Relaxed structures: amorphous In71W16Zn13 oxide

A learned potential made each cell by melting and quenching, and DFT then relaxed it at 0 K.

A cell of the glass, with its volume free (In26O62W6Zn5), relaxed in r2SCAN+rVV10:
99
Lattice="10.8925 0 0 0 10.8925 0 0 0 10.8925" pbc="T T T"
In 0.384 7.897 0.201
O 7.033 9.368 0.207
In 5.059 10.303 0.232
O 7.592 5.968 0.261
O 8.692 3.428 0.428
O 5.121 6.796 0.797
O 3.913 1.089 0.882
O 0.461 4.723 1.142
In 9.368 5.331 1.217
In 1.998 0.069 1.335
In 8.43 1.437 1.346
O 10.646 1.146 1.419
O 6.37 1.291 1.621
O 3.176 5.345 1.559
O 9.808 7.528 1.625
O 3.659 9.476 1.573
In 4.773 2.73 1.87
In 8.17 8.798 1.898
In 3.572 7.504 2.025
O 2.508 2.99 2.134
Zn 6.515 5.883 2.081
O 1.47 7.1 2.192
W 1.775 4.56 2.454
O 0.69 9.558 2.533
O 5.562 4.361 2.848
O 8.207 10.536 2.947
O 8.311 5.291 3.012
O 6.959 7.601 3.102
In 10.782 1.607 3.388
O 8.665 2.133 3.358
W 0.472 8.066 3.533
O 2.039 0.764 3.608
In 6.493 0.829 3.632
O 0.383 3.598 3.659
O 4.536 1.791 3.86
O 4.468 7.109 3.881
O 5.519 9.785 3.895
O 2.44 5.132 4.116
O 10.772 6.285 4.062
Zn 8.573 3.771 4.157
O 9.638 8.499 4.183
In 4.704 5.046 4.566
In 8.613 6.646 4.655
W 5.816 8.234 4.697
O 1.685 8.247 4.839
O 10.453 0.295 4.929
W 3.145 1.284 4.977
In 8.616 10.229 5.111
O 6.578 6.264 5.327
In 0.462 4.743 5.4
O 7.21 0.922 5.513
O 2.665 2.903 5.602
O 7.402 8.611 5.563
O 9.177 4.748 5.737
O 4.262 0.354 6.04
O 5.576 3.69 5.985
O 4.741 8.417 6.196
O 1.72 0.55 6.277
O 10.566 2.588 6.48
O 4.105 5.815 6.521
In 2.703 7.362 6.486
W 10.881 0.854 6.727
O 10.048 7.538 6.946
In 6.203 1.859 7.082
O 1.493 5.45 7.063
O 9.32 10.665 7.099
In 6.437 5.253 7.155
In 3.452 4.008 7.264
Zn 9.213 3.876 7.59
O 2.557 8.904 7.838
In 4.63 9.9 7.758
O 4.465 2.44 8.074
O 7.387 3.339 8.11
O 6.398 0.081 8.25
O 8.345 5.739 8.239
O 7.589 8.209 8.448
O 0.248 0.696 8.524
W 9.251 7.343 8.484
O 10.522 3.661 8.998
In 8.225 10.312 9.013
O 5.693 5.647 9.086
Zn 1.795 10.646 9.132
In 1.009 5.155 9.175
O 3.714 0.064 9.323
O 2.783 4.08 9.319
O 4.853 8.681 9.563
O 9.751 8.821 9.61
Zn 2.977 8.319 9.672
O 10.345 6.423 9.796
In 3.577 2.104 9.903
In 7.099 4.096 10.084
In 6.423 7.461 10.127
O 8.789 0.949 10.23
O 2.206 6.642 10.169
In 10.589 2.062 10.302
O 1.664 1.458 10.521
In 4.034 5.376 10.481
O 1.602 9.449 10.666
O 5.14 3.541 10.832

A cell of the glass, with its volume free (In28O65W6Zn5), relaxed in r2SCAN+rVV10:
104
Lattice="11.0929 0 0 0 11.0929 0 0 0 11.0929" pbc="T T T"
O 1.421 3.923 0.131
O 2.206 6.34 0.113
O 11.016 7.549 0.291
Zn 9.548 8.733 0.42
O 7.06 2.981 0.455
In 8.352 1.233 0.68
O 6.688 9.167 0.784
O 4.395 5.072 0.87
In 0.277 5.509 1.024
W 3.749 6.841 0.962
In 2.215 10.475 1.023
In 0.472 2.35 1.096
In 5.481 10.835 1.341
O 7.084 6.456 1.465
O 2.74 8.364 1.633
In 6.387 4.452 1.714
Zn 0.718 8.28 1.997
O 9.838 1.382 2.188
O 8.823 8.539 2.23
O 7.039 0.725 2.272
W 7.131 8.031 2.311
O 0.572 10.149 2.262
O 10.824 3.929 2.399
O 4.673 7.028 2.637
O 3.723 10.78 2.615
O 0.03 6.72 2.924
O 1.827 1.967 3.015
O 6.017 9.359 3.233
O 5.15 3.978 3.345
O 7.867 4.445 3.417
In 9.149 2.893 3.508
In 10.806 0.189 3.724
O 2.134 5.432 3.702
In 3.954 8.866 3.717
In 3.444 1.223 4.038
In 1.043 3.689 4.049
O 7.276 7.296 4.105
O 2.014 8.212 4.128
In 7.213 0.06 4.25
In 4.138 5.577 4.2
W 0.819 6.988 4.641
O 5.41 1.339 4.658
O 10.671 2.171 4.688
O 9.158 10.426 4.685
In 6.282 3.318 4.996
In 8.644 5.919 4.958
O 7.932 1.953 5.146
O 10.655 5.388 5.258
O 4.471 7.411 5.291
O 10.765 8.133 5.365
O 3.509 10.242 5.35
O 0.835 11.09 5.579
In 6.403 8.031 6.023
O 6.492 10.091 5.959
O 1.418 3.429 6.121
O 4.571 4.521 6.061
O 7.443 4.674 6.117
O 1.852 6.418 6.13
O 3.221 1.48 6.217
In 5.116 0.397 6.644
O 8.46 7.645 6.582
In 9.597 9.639 6.557
In 0.133 1.876 6.705
W 2.243 10.586 6.689
Zn 3.281 3.285 6.887
O 1.701 9.025 7.138
Zn 8.056 1.575 7.207
In 3.749 6.402 7.212
In 0.757 5.038 7.286
O 9.765 0.673 7.513
O 6.159 1.836 7.615
O 5.745 6.916 7.647
In 6.532 5.028 7.912
O 1.341 0.669 8.1
O 3.673 10.714 8.057
O 2.699 4.66 8.211
O 8.054 10.167 8.233
O 10.69 3.483 8.257
O 10.464 9.018 8.438
In 9.176 7.196 8.501
O 11.007 6.238 8.69
O 8.433 5.265 8.772
O 2.973 7.464 8.771
O 8.011 2.807 8.946
O 5.806 9.308 9.069
O 5.334 4.367 9.37
In 1.035 7.758 9.475
In 3.798 9.156 9.542
In 10.907 10.915 9.473
Zn 2.734 0.917 9.606
W 9.436 3.78 9.563
In 5.968 2.386 9.734
W 7.345 9.777 9.784
O 3.917 2.252 10.122
O 8.206 8.132 10.088
O 1.647 9.607 10.137
In 3.266 4.229 10.215
O 6.76 0.398 10.492
O 9.886 2.256 10.613
O 9.211 10.526 10.787
O 1.172 0.857 10.945
O 4.733 7.646 10.878
O 9.698 4.858 10.979
O 3.986 10.68 10.988

A cell of the glass, with its volume free (In26O62W6Zn5), relaxed in r2SCAN+rVV10:
99
Lattice="10.9358 0 0 0 10.9358 0 0 0 10.9358" pbc="T T T"
O 0.495 8.572 0.006
In 10.92 2.545 0.508
O 6.817 3.565 0.507
Zn 9.9 7.632 0.622
In 6.719 9.611 0.597
O 3.038 9.758 0.592
O 5.392 0.729 0.699
O 2.017 1.302 0.716
O 3.736 4.667 0.842
In 0.941 10.412 0.844
O 7.472 5.891 0.988
O 8.816 9.237 1.122
O 5.582 8.14 1.306
O 9.584 4.052 1.358
O 10.338 0.913 1.614
O 7.707 0.488 1.911
O 2.54 7.26 1.92
In 6.054 4.631 2.183
Zn 2.629 1.992 2.317
In 4.093 8.985 2.344
O 1.207 3.476 2.479
In 2.631 5.238 2.531
O 10.055 6.928 2.542
W 9.248 10.559 2.475
O 0.03 9.641 2.619
Zn 10.552 5.024 2.745
In 5.848 1.239 2.873
O 4.116 2.399 3.326
O 6.763 2.989 3.328
In 0.963 7.883 3.347
O 5.33 10.286 3.42
O 4.488 5.18 3.557
O 2.633 9.26 3.746
O 1.787 0.853 3.813
O 7.299 5.503 3.761
O 8.46 9.475 3.767
In 8.467 7.255 3.909
O 9.685 0.894 3.999
O 1.268 5.908 4.021
In 0.297 2.347 4.199
O 10.049 4.087 4.377
O 6.552 7.797 4.602
In 7.97 3.793 4.768
In 3.748 3.508 5.014
In 6.605 9.738 5.001
W 1.942 10.453 5.092
In 5.579 6.175 5.209
O 0.815 8.906 5.274
O 6.774 0.826 5.41
O 1.671 3.346 5.537
O 9.525 6.661 5.68
In 8.943 0.574 5.885
In 0.327 5.136 5.856
O 3.405 10.608 6.051
O 0.71 0.418 6.179
O 8.76 2.614 6.195
O 4.149 5.144 6.271
O 8.771 9.494 6.323
O 6.925 4.99 6.486
O 4.327 2.546 6.822
In 10.534 8.229 6.825
O 4.8 7.621 6.918
O 6.234 9.787 7.142
In 5.539 0.916 7.165
O 1.096 6.634 7.174
Zn 2.223 2.575 7.392
In 8.414 6.06 7.562
O 10.093 4.771 7.707
In 3.09 6.298 7.731
O 0.251 2.307 7.908
O 9.356 0.599 8.005
In 5.657 4.036 7.95
In 9.117 2.86 8.171
O 2.312 4.286 8.237
O 0.394 9.63 8.158
W 4.987 8.827 8.315
W 0.456 0.49 8.384
O 6.681 2.239 8.445
O 9.085 7.786 8.424
In 8.239 9.688 8.373
O 2.266 0.826 8.582
O 4.707 10.647 8.829
O 3.337 8.309 8.941
Zn 0.411 5.507 9.028
O 4.499 5.277 9.14
O 7.672 4.814 9.157
O 6.205 8.229 9.423
O 3.976 2.69 9.845
O 2.104 6.095 9.854
O 7.501 10.695 9.987
O 0.039 0.602 10.131
W 3.081 4.239 10.068
O 9.027 2.831 10.248
In 3.62 0.627 10.407
O 9.802 5.927 10.434
In 7.007 1.712 10.532
O 1.374 3.757 10.544
In 2.405 7.851 10.806
W 8.423 4.757 10.931

A cell of the glass, with its volume free (In26O61W6Zn4), relaxed in r2SCAN+rVV10:
97
Lattice="11.0472 0 0 0 11.0472 0 0 0 11.0472" pbc="T T T"
In 5.546 2.742 0.094
In 6.565 7.042 0.087
O 5.047 0.768 0.358
O 8.19 5.796 0.38
In 10.525 6.638 0.391
O 1.935 1.975 0.454
In 9.059 9.267 0.684
In 8.622 1.22 0.773
O 3.605 6.257 0.851
In 0.827 0.261 1.033
O 7.444 2.977 1.07
In 3.025 8.403 1.072
O 2.8 10.458 1.107
O 7.495 10.548 1.189
O 4.239 3.558 1.428
O 1.231 4.421 1.552
O 1.075 7.52 1.591
O 9.424 7.604 1.978
O 10.499 10.158 1.985
O 6.26 6.796 2.238
In 2.446 2.854 2.285
Zn 2.025 5.963 2.337
In 4.972 5.165 2.395
Zn 8.197 6.165 2.505
O 9.296 1.628 2.768
O 1.467 0.914 2.991
Zn 0.004 8.297 2.99
O 3.334 8.663 3.091
O 9.203 4.705 3.189
In 3.436 10.783 3.15
In 7.868 3.09 3.295
O 5.458 10.083 3.729
O 6.114 4.195 3.826
O 3.593 5.999 3.754
In 9.903 0.022 3.858
O 3.624 1.872 3.905
In 5.076 7.892 3.889
O 6.522 1.432 4.002
Zn 10.862 4.576 4.111
O 1.061 6.131 4.124
O 1.325 3.205 4.151
O 7.045 7.674 4.633
O 10.717 9.278 4.553
W 1.688 1.557 4.944
O 8.179 10.588 5.039
W 6.444 10.93 5.047
In 5.147 2.852 5.078
O 2.431 10.808 5.061
O 0.042 0.973 5.441
W 2.398 6.491 5.415
O 8.01 3.166 5.605
O 3.878 7.678 5.683
O 8.791 5.81 5.892
O 10.732 4.098 6.091
In 0.836 9.7 6.149
W 7.724 7.161 6.222
O 5.682 1.157 6.289
O 1.278 7.529 6.32
O 5.893 9.671 6.332
O 2.543 2.067 6.42
O 2.56 5.088 6.45
W 9.175 3.71 6.828
O 4.902 3.712 6.999
O 8.616 8.413 7.12
O 6.409 6.536 7.244
In 4.192 9.101 7.416
O 9.463 2.202 7.734
O 2.22 9.588 7.669
In 2.912 3.455 7.916
O 10.627 10.287 7.866
O 8.391 4.706 8.224
In 5.754 1.288 8.339
In 6.19 4.702 8.251
O 4.127 7.228 8.428
In 8.754 9.733 8.742
O 1.17 2.703 8.808
In 10.805 1.149 9.008
O 4.558 10.552 8.95
O 7.249 0.085 9.052
In 0.924 9.076 9.193
O 4.136 2.335 9.299
O 6.778 3.045 9.441
O 2.702 4.985 9.47
W 3.621 6.441 9.953
O 1.286 10.961 10.011
O 5.407 5.575 10.056
O 10.573 5.105 10.16
O 2.242 7.704 10.183
O 10.327 8.306 10.161
O 7.589 8.604 10.21
In 3.244 0.647 10.271
In 8.651 4.056 10.371
O 9.644 10.95 10.418
In 6.071 10.154 10.629
O 10.016 2.473 10.709
In 0.898 3.655 10.653
O 4.892 8.342 10.985
